Relaxed structures: Fm-3m Pt(111) on Pnma InSbS3(001)

16 cells of Pt(111) on 3 of InSbS3(001), with [1-21] along [100]; the film is strained by +3.1% and −3.4% in the plane and +0.2% along its normal. The learned potential PET-MAD placed the film on the substrate, for up to three pairs of terminations. DFT then relaxed up to 6 Å on each side of the interface, with the rest of the substrate held and the rest of the film rigid, and the same atoms of each slab alone.

The interface (In18Pt96S54Sb18), relaxed in r2SCAN+rVV10:
186
Lattice="0 9.3148 0 -11.4809 0 0 0 0 46.08" pbc="T T F"
S -8.61 7.647 7.103
S -4.783 7.647 7.103
S -0.956 7.647 7.103
Sb -10.518 9.114 8.034
Sb -6.692 9.114 8.034
Sb -2.865 9.114 8.034
S -10.522 4.524 8.228
S -6.695 4.524 8.228
S -2.868 4.524 8.228
In -8.607 5.961 9.116
In -4.78 5.961 9.116
In -0.953 5.961 9.116
S -8.612 1.451 9.67
S -4.785 1.451 9.67
S -0.958 1.451 9.67
S -10.52 7.773 10.092
S -6.693 7.773 10.092
S -2.866 7.773 10.092
In -10.519 3.293 10.45
In -6.692 3.293 10.45
In -2.865 3.293 10.45
S -8.605 4.712 11.388
S -4.778 4.712 11.388
S -0.951 4.712 11.388
Sb -8.61 0.223 11.855
Sb -4.783 0.223 11.855
Sb -0.956 0.223 11.855
S -10.524 1.771 12.594
S -6.697 1.771 12.594
S -2.87 1.771 12.594
S -10.524 6.428 13.752
S -6.697 6.428 13.752
S -2.87 6.428 13.752
Sb -8.611 4.899 14.534
Sb -4.784 4.899 14.534
Sb -0.957 4.899 14.534
S -8.611 0.031 14.948
S -4.784 0.031 14.948
S -0.957 0.031 14.948
In -10.524 7.915 15.905
In -6.697 7.915 15.905
In -2.87 7.915 15.905
S -10.524 3.176 16.282
S -6.697 3.176 16.282
S -2.87 3.176 16.282
S -8.611 6.138 16.73
S -4.784 6.138 16.73
S -0.957 6.138 16.73
In -8.611 1.4 17.108
In -4.784 1.4 17.108
In -0.957 1.4 17.108
S -10.524 9.284 18.064
S -6.697 9.284 18.064
S -2.87 9.284 18.064
Sb -10.524 4.416 18.478
Sb -6.697 4.416 18.478
Sb -2.87 4.416 18.478
S -8.611 2.887 19.26
S -4.784 2.887 19.26
S -0.957 2.887 19.26
S -8.611 7.544 20.418
S -4.784 7.544 20.418
S -0.957 7.544 20.418
Sb -10.517 9.072 21.209
Sb -6.716 9.061 21.207
Sb -2.88 9.053 21.244
S -10.523 4.541 21.579
S -6.662 4.609 21.61
S -2.897 4.507 21.767
In -8.609 5.97 22.532
In -0.935 5.97 22.506
In -4.773 6.025 22.627
S -8.598 1.464 22.852
S -4.725 1.397 23.113
S -0.929 1.317 23.281
S -10.467 7.663 23.294
S -6.699 7.722 23.365
S -2.833 7.671 23.367
In -10.552 2.972 23.597
In -6.649 3.036 23.608
In -2.818 2.944 23.758
S -8.688 4.497 24.712
S -0.886 4.608 24.788
S -5.005 4.663 24.898
Sb -8.428 8.821 25.317
Sb -4.543 8.677 25.542
Sb -0.621 7.854 25.693
S -6.861 1.58 25.849
S -10.473 1.556 26.28
S -3.024 2.253 26.369
Pt -8.642 5.143 26.915
Pt -0.197 5.278 26.93
Pt -5.95 5.081 27.031
Pt -10.063 7.423 27.246
Pt -7.31 7.46 27.234
Pt -3.073 0.305 27.533
Pt -5.936 0.386 27.646
Pt -0.305 0.29 27.679
Pt -7.497 2.785 27.686
Pt -4.582 7.25 27.667
Pt -8.97 0.478 27.82
Pt -4.7 2.827 27.785
Pt -1.459 2.977 27.803
Pt -10.242 3.169 27.794
Pt -3.204 5.012 27.843
Pt -1.836 7.22 27.835
Pt -10.363 5.599 29.325
Pt -7.443 5.657 29.355
Pt -8.905 7.945 29.806
Pt -1.721 1.051 29.945
Pt -6.117 8.039 29.863
Pt -0.201 7.991 29.92
Pt -7.481 1.048 29.997
Pt -10.362 1.076 30.042
Pt -4.594 1.06 29.978
Pt -8.818 3.437 30.012
Pt -6.048 3.404 29.983
Pt -3.149 3.403 30.048
Pt -4.693 5.719 29.979
Pt -1.644 5.697 30.019
Pt -3.2 8.057 29.971
Pt -0.25 3.406 30.076
Pt -8.888 6.399 32.009
Pt -6.109 6.446 32.136
Pt -6.047 1.783 32.234
Pt -3.161 1.764 32.217
Pt -7.459 4.149 32.21
Pt -4.621 4.129 32.244
Pt -10.296 4.154 32.214
Pt -3.176 6.444 32.216
Pt -0.205 6.431 32.173
Pt -10.297 8.736 32.205
Pt -4.64 8.746 32.207
Pt -1.703 8.74 32.194
Pt -7.508 8.75 32.191
Pt -8.906 1.805 32.251
Pt -0.29 1.777 32.262
Pt -1.713 4.133 32.259
Pt -8.901 0.198 34.459
Pt -6.031 0.198 34.459
Pt -3.161 0.198 34.459
Pt -0.291 0.198 34.459
Pt -10.336 2.526 34.459
Pt -7.466 2.526 34.459
Pt -4.596 2.526 34.459
Pt -1.726 2.526 34.459
Pt -8.901 4.855 34.459
Pt -6.031 4.855 34.459
Pt -3.161 4.855 34.459
Pt -0.291 4.855 34.459
Pt -10.336 7.184 34.459
Pt -7.466 7.184 34.459
Pt -4.596 7.184 34.459
Pt -1.726 7.184 34.459
Pt -10.336 0.928 36.709
Pt -7.466 0.928 36.709
Pt -4.596 0.928 36.709
Pt -1.726 0.928 36.709
Pt -8.901 3.256 36.709
Pt -6.031 3.256 36.709
Pt -3.161 3.256 36.709
Pt -0.29 3.256 36.709
Pt -10.336 5.585 36.709
Pt -7.466 5.585 36.709
Pt -4.596 5.585 36.709
Pt -1.726 5.585 36.709
Pt -8.901 7.914 36.709
Pt -6.031 7.914 36.709
Pt -3.161 7.914 36.709
Pt -0.29 7.914 36.709
Pt -8.901 1.652 38.994
Pt -6.03 1.652 38.994
Pt -3.16 1.652 38.994
Pt -0.29 1.652 38.994
Pt -10.336 3.981 38.994
Pt -7.466 3.981 38.994
Pt -4.595 3.981 38.994
Pt -1.725 3.981 38.994
Pt -8.901 6.31 38.994
Pt -6.03 6.31 38.994
Pt -3.16 6.31 38.994
Pt -0.29 6.31 38.994
Pt -10.336 8.639 38.994
Pt -7.466 8.639 38.994
Pt -4.595 8.639 38.994
Pt -1.725 8.639 38.994

The strained slab of Fm-3m Pt(111) alone (Pt96), relaxed in r2SCAN+rVV10:
96
Lattice="0 9.3148 0 -11.4809 0 0 0 0 25.6" pbc="T T F"
Pt -8.894 0.344 7.178
Pt -6.023 0.344 7.178
Pt -3.154 0.344 7.178
Pt -0.284 0.344 7.178
Pt -10.33 2.673 7.178
Pt -7.458 2.673 7.178
Pt -4.589 2.673 7.177
Pt -1.72 2.673 7.178
Pt -8.894 5.002 7.178
Pt -6.024 5.002 7.178
Pt -3.154 5.002 7.178
Pt -0.284 5.002 7.178
Pt -10.33 7.33 7.178
Pt -7.459 7.33 7.178
Pt -4.589 7.331 7.178
Pt -1.719 7.33 7.178
Pt -10.329 1.041 9.452
Pt -7.459 1.041 9.452
Pt -4.588 1.041 9.452
Pt -1.718 1.042 9.452
Pt -8.894 3.369 9.452
Pt -6.024 3.37 9.452
Pt -3.154 3.37 9.452
Pt -0.283 3.37 9.452
Pt -10.329 5.699 9.452
Pt -7.459 5.698 9.452
Pt -4.589 5.699 9.452
Pt -1.719 5.699 9.452
Pt -8.894 8.027 9.452
Pt -6.024 8.027 9.452
Pt -3.154 8.028 9.452
Pt -0.284 8.027 9.452
Pt -8.893 1.758 11.689
Pt -6.023 1.758 11.69
Pt -3.153 1.758 11.69
Pt -0.282 1.758 11.69
Pt -10.328 4.086 11.69
Pt -7.458 4.086 11.69
Pt -4.588 4.086 11.689
Pt -1.718 4.086 11.69
Pt -8.893 6.415 11.69
Pt -6.023 6.415 11.69
Pt -3.153 6.415 11.69
Pt -0.282 6.415 11.69
Pt -10.328 8.744 11.69
Pt -7.458 8.744 11.69
Pt -4.588 8.744 11.69
Pt -1.718 8.744 11.69
Pt -8.892 0.15 13.925
Pt -6.022 0.15 13.925
Pt -3.151 0.15 13.925
Pt -0.281 0.15 13.925
Pt -10.327 2.478 13.925
Pt -7.457 2.478 13.925
Pt -4.586 2.478 13.925
Pt -1.716 2.478 13.925
Pt -8.892 4.807 13.925
Pt -6.022 4.807 13.925
Pt -3.151 4.807 13.925
Pt -0.281 4.807 13.925
Pt -10.327 7.136 13.925
Pt -7.457 7.136 13.925
Pt -4.586 7.136 13.925
Pt -1.716 7.136 13.925
Pt -10.327 0.88 16.175
Pt -7.456 0.88 16.175
Pt -4.586 0.88 16.175
Pt -1.716 0.88 16.175
Pt -8.892 3.208 16.175
Pt -6.021 3.208 16.175
Pt -3.151 3.208 16.175
Pt -0.281 3.208 16.175
Pt -10.327 5.537 16.175
Pt -7.456 5.537 16.175
Pt -4.586 5.537 16.175
Pt -1.716 5.537 16.175
Pt -8.892 7.866 16.175
Pt -6.021 7.866 16.175
Pt -3.151 7.866 16.175
Pt -0.281 7.866 16.175
Pt -8.891 1.605 18.459
Pt -6.021 1.605 18.459
Pt -3.151 1.605 18.459
Pt -0.281 1.605 18.459
Pt -10.326 3.933 18.459
Pt -7.456 3.933 18.459
Pt -4.586 3.933 18.459
Pt -1.716 3.933 18.459
Pt -8.891 6.262 18.459
Pt -6.021 6.262 18.459
Pt -3.151 6.262 18.459
Pt -0.281 6.262 18.459
Pt -10.326 8.591 18.459
Pt -7.456 8.591 18.459
Pt -4.586 8.591 18.459
Pt -1.716 8.591 18.459
